Relaxed surfaces of Pt7Ni2 (P-31m)

Miller indices refer to the conventional cell with roughly a = 4.8 Å, c = 6.6 Å. A slab's termination, or an adsorbate's site, needn't be the most stable one. Unless it was free, the lattice is the bulk crystal's, which may come from another functional.

A (0001) slab (4 Ni and 14 Pt atoms), relaxed in RPBE:
18
Lattice="4.8133 0 0 -2.4066 4.1684 0 0 0 25.3511" pbc="T T F"
Pt 1.631 0 7.126
Pt -0.816 1.413 7.126
Pt 1.591 2.756 7.126
Pt 0 0 9.311
Ni 2.407 1.389 9.309
Ni 0 2.779 9.309
Pt 3.184 0 11.481
Pt 0.815 1.411 11.481
Pt -1.592 2.757 11.481
Pt 1.63 0 13.87
Pt -0.815 1.411 13.87
Pt 1.592 2.757 13.87
Pt 0 0 16.041
Ni 2.407 1.389 16.042
Ni 0 2.779 16.042
Pt 3.182 0 18.224
Pt 0.816 1.413 18.224
Pt -1.591 2.756 18.224

A (0001) slab with H added as an adsorbate (1 H, 12 Ni and 42 Pt atoms, net moment 0.6 μB), relaxed in RPBE with the first 27 atoms held:
55
Lattice="0 8.3369 0 -7.2199 4.1684 0 0 0 25.3511" pbc="T T F"
Pt -0.816 1.413 5.876
Pt -3.222 2.756 5.876
Pt -5.589 4.168 5.876
Pt -0.775 4.168 5.876
Pt -3.222 5.581 5.876
Pt -5.629 6.924 5.876
Pt -0.816 6.924 5.876
Pt -3.182 8.337 5.876
Pt -5.629 9.75 5.876
Pt 0 0 8.061
Ni -2.407 1.389 8.059
Ni -4.813 2.779 8.059
Ni 0 2.779 8.059
Pt -2.407 4.168 8.061
Ni -4.813 5.558 8.059
Ni 0 5.558 8.059
Ni -2.407 6.947 8.059
Pt -4.813 8.337 8.061
Pt -1.592 2.757 10.231
Pt -4.036 4.168 10.231
Pt -6.405 5.58 10.231
Pt -1.592 5.58 10.231
Pt -3.998 6.925 10.231
Pt -6.443 8.337 10.231
Pt -1.63 8.337 10.231
Pt -3.998 9.748 10.231
Pt -6.405 11.094 10.231
Pt -0.813 1.409 12.63
Pt -3.22 2.755 12.635
Pt -5.588 4.166 12.628
Pt -0.776 4.166 12.635
Pt -3.217 5.573 12.625
Pt -5.619 6.92 12.625
Pt -0.814 6.922 12.628
Pt -3.183 8.327 12.625
Pt -5.625 9.743 12.626
Pt 0 0.001 14.799
Ni -2.4 1.402 14.81
Ni -0.014 2.78 14.81
Pt -2.376 4.116 14.826
Ni -4.805 5.547 14.812
Ni -2.402 6.935 14.812
Pt -4.812 8.334 14.801
Ni -7.218 9.723 14.807
Ni -4.811 11.113 14.807
Pt -4.038 4.172 16.986
Pt -6.404 5.58 16.985
Pt -1.594 5.584 16.986
Pt -4 6.928 16.991
Pt -6.439 8.338 16.987
Pt -1.63 8.336 16.985
Pt -4.001 9.746 16.987
Pt -6.407 11.097 16.985
Pt -1.601 2.773 17.129
H -1.464 2.536 18.673

A (0001) slab with H added as an adsorbate (1 H, 12 Ni and 42 Pt atoms, net moment 0.8 μB), relaxed in RPBE with the first 27 atoms held:
55
Lattice="0 8.3369 0 -7.2199 4.1684 0 0 0 25.3511" pbc="T T F"
Pt -0.816 1.413 5.876
Pt -3.222 2.756 5.876
Pt -5.589 4.168 5.876
Pt -0.775 4.168 5.876
Pt -3.222 5.581 5.876
Pt -5.629 6.924 5.876
Pt -0.816 6.924 5.876
Pt -3.182 8.337 5.876
Pt -5.629 9.75 5.876
Pt 0 0 8.061
Ni -2.407 1.389 8.059
Ni -4.813 2.779 8.059
Ni 0 2.779 8.059
Pt -2.407 4.168 8.061
Ni -4.813 5.558 8.059
Ni 0 5.558 8.059
Ni -2.407 6.947 8.059
Pt -4.813 8.337 8.061
Pt -1.592 2.757 10.231
Pt -4.036 4.168 10.231
Pt -6.405 5.58 10.231
Pt -1.592 5.58 10.231
Pt -3.998 6.925 10.231
Pt -6.443 8.337 10.231
Pt -1.63 8.337 10.231
Pt -3.998 9.748 10.231
Pt -6.405 11.094 10.231
Pt -0.814 1.414 12.627
Pt -3.222 2.757 12.633
Pt -5.588 4.17 12.627
Pt -0.778 4.169 12.63
Pt -3.22 5.579 12.63
Pt -5.627 6.927 12.612
Pt -0.814 6.927 12.626
Pt -3.184 8.336 12.626
Pt -5.629 9.748 12.626
Ni -2.407 1.397 14.814
Ni -4.807 2.783 14.814
Ni -0.002 2.786 14.805
Pt -7.217 4.174 14.797
Pt -2.41 4.162 14.815
Ni -4.806 5.56 14.805
Ni -2.403 6.951 14.804
Pt -4.809 8.344 14.8
Ni -7.219 9.732 14.804
Pt -1.556 2.77 17.042
Pt -4.042 4.206 17.042
Pt -6.402 5.584 16.989
Pt -1.584 5.593 16.988
Pt -3.994 6.934 16.989
Pt -6.438 8.345 16.989
Pt -1.616 8.337 16.991
Pt -4.014 9.722 17.028
Pt -6.412 11.106 16.991
H -3.218 2.763 17.931

A (0001) slab with H added as an adsorbate (1 H, 12 Ni and 42 Pt atoms, net moment 0.7 μB), relaxed in RPBE with the first 27 atoms held:
55
Lattice="0 8.3369 0 -7.2199 4.1684 0 0 0 25.3511" pbc="T T F"
Pt -0.816 1.413 5.876
Pt -3.222 2.756 5.876
Pt -5.589 4.168 5.876
Pt -0.775 4.168 5.876
Pt -3.222 5.581 5.876
Pt -5.629 6.924 5.876
Pt -0.816 6.924 5.876
Pt -3.182 8.337 5.876
Pt -5.629 9.75 5.876
Pt 0 0 8.061
Ni -2.407 1.389 8.059
Ni -4.813 2.779 8.059
Ni 0 2.779 8.059
Pt -2.407 4.168 8.061
Ni -4.813 5.558 8.059
Ni 0 5.558 8.059
Ni -2.407 6.947 8.059
Pt -4.813 8.337 8.061
Pt -1.592 2.757 10.231
Pt -4.036 4.168 10.231
Pt -6.405 5.58 10.231
Pt -1.592 5.58 10.231
Pt -3.998 6.925 10.231
Pt -6.443 8.337 10.231
Pt -1.63 8.337 10.231
Pt -3.998 9.748 10.231
Pt -6.405 11.094 10.231
Pt -0.814 1.413 12.629
Pt -3.224 2.757 12.629
Pt -5.592 4.17 12.623
Pt -0.777 4.168 12.627
Pt -3.222 5.577 12.623
Pt -5.625 6.926 12.623
Pt -0.815 6.926 12.627
Pt -3.182 8.335 12.629
Pt -5.628 9.749 12.627
Ni -2.407 1.389 14.816
Ni -0.002 2.781 14.806
Pt -2.401 4.157 14.803
Ni -4.813 5.558 14.804
Ni 0 5.558 14.801
Ni -2.404 6.948 14.806
Pt -4.806 8.347 14.803
Pt -0.012 8.338 14.803
Ni -4.814 11.113 14.806
Pt -1.581 2.789 17.045
Pt -4.04 4.176 16.987
Pt -6.397 5.579 16.987
Pt -1.595 5.579 16.988
Pt -4.003 6.919 16.987
Pt -6.44 8.334 16.988
Pt -1.607 8.312 17.045
Pt -4.031 9.741 17.045
Pt -6.404 11.098 16.988
H -2.407 1.389 17.957

A (0001) slab with S added as an adsorbate (12 Ni, 42 Pt and 1 S atoms, net moment 2 μB), relaxed in RPBE with the first 27 atoms held:
55
Lattice="0 8.3369 0 -7.2199 4.1684 0 0 0 25.3511" pbc="T T F"
Pt -0.816 1.413 5.876
Pt -3.222 2.756 5.876
Pt -5.589 4.168 5.876
Pt -0.775 4.168 5.876
Pt -3.222 5.581 5.876
Pt -5.629 6.924 5.876
Pt -0.816 6.924 5.876
Pt -3.182 8.337 5.876
Pt -5.629 9.75 5.876
Pt 0 0 8.061
Ni -2.407 1.389 8.059
Ni -4.813 2.779 8.059
Ni 0 2.779 8.059
Pt -2.407 4.168 8.061
Ni -4.813 5.558 8.059
Ni 0 5.558 8.059
Ni -2.407 6.947 8.059
Pt -4.813 8.337 8.061
Pt -1.592 2.757 10.231
Pt -4.036 4.168 10.231
Pt -6.405 5.58 10.231
Pt -1.592 5.58 10.231
Pt -3.998 6.925 10.231
Pt -6.443 8.337 10.231
Pt -1.63 8.337 10.231
Pt -3.998 9.748 10.231
Pt -6.405 11.094 10.231
Pt -0.814 1.411 12.639
Pt -3.221 2.758 12.627
Pt -5.593 4.166 12.638
Pt -0.778 4.169 12.627
Pt -3.215 5.568 12.624
Pt -5.621 6.918 12.624
Pt -0.811 6.926 12.638
Pt -3.18 8.327 12.624
Pt -5.625 9.744 12.623
Pt -0.012 0.022 14.832
Pt -2.376 4.116 14.822
Ni -4.841 5.548 14.826
Ni -7.211 6.927 14.816
Ni -2.384 6.966 14.826
Pt -4.807 8.325 14.79
Ni -7.214 9.719 14.798
Ni -2.394 9.709 14.816
Ni -4.81 11.107 14.798
Pt -4.033 4.168 16.98
Pt -1.593 5.577 16.98
Pt -3.994 6.919 16.984
Pt -6.421 8.349 16.985
Pt -4.02 9.735 16.985
Pt -6.387 11.062 16.985
Pt -1.633 2.829 17.097
Pt -6.343 5.556 17.115
Pt -1.64 8.271 17.115
S -0.809 1.402 18.689

A (0001) slab with S added as an adsorbate (12 Ni, 42 Pt and 1 S atoms, net moment 1.9 μB), relaxed in RPBE with the first 27 atoms held:
55
Lattice="0 8.3369 0 -7.2199 4.1684 0 0 0 25.3511" pbc="T T F"
Pt -0.816 1.413 5.876
Pt -3.222 2.756 5.876
Pt -5.589 4.168 5.876
Pt -0.775 4.168 5.876
Pt -3.222 5.581 5.876
Pt -5.629 6.924 5.876
Pt -0.816 6.924 5.876
Pt -3.182 8.337 5.876
Pt -5.629 9.75 5.876
Pt 0 0 8.061
Ni -2.407 1.389 8.059
Ni -4.813 2.779 8.059
Ni 0 2.779 8.059
Pt -2.407 4.168 8.061
Ni -4.813 5.558 8.059
Ni 0 5.558 8.059
Ni -2.407 6.947 8.059
Pt -4.813 8.337 8.061
Pt -1.592 2.757 10.231
Pt -4.036 4.168 10.231
Pt -6.405 5.58 10.231
Pt -1.592 5.58 10.231
Pt -3.998 6.925 10.231
Pt -6.443 8.337 10.231
Pt -1.63 8.337 10.231
Pt -3.998 9.748 10.231
Pt -6.405 11.094 10.231
Pt -0.81 1.412 12.633
Pt -3.225 2.761 12.633
Pt -5.599 4.173 12.628
Pt -0.777 4.167 12.624
Pt -3.221 5.569 12.628
Pt -5.619 6.931 12.628
Pt -0.816 6.926 12.624
Pt -3.186 8.332 12.633
Pt -5.627 9.749 12.624
Ni -2.407 1.389 14.805
Ni -0.012 2.785 14.812
Pt -2.366 4.133 14.819
Ni -4.813 5.558 14.79
Ni 0 5.558 14.789
Ni -2.395 6.954 14.812
Pt -0.051 8.319 14.819
Pt -4.803 8.39 14.819
Ni -4.813 11.102 14.812
Pt -4.05 4.185 16.971
Pt -6.384 5.583 16.971
Pt -1.594 5.59 16.986
Pt -4.007 6.905 16.971
Pt -6.451 8.33 16.986
Pt -6.395 11.09 16.986
Pt -1.59 2.828 17.117
Pt -1.569 8.3 17.117
Pt -4.06 9.714 17.117
S -2.407 1.389 18.717
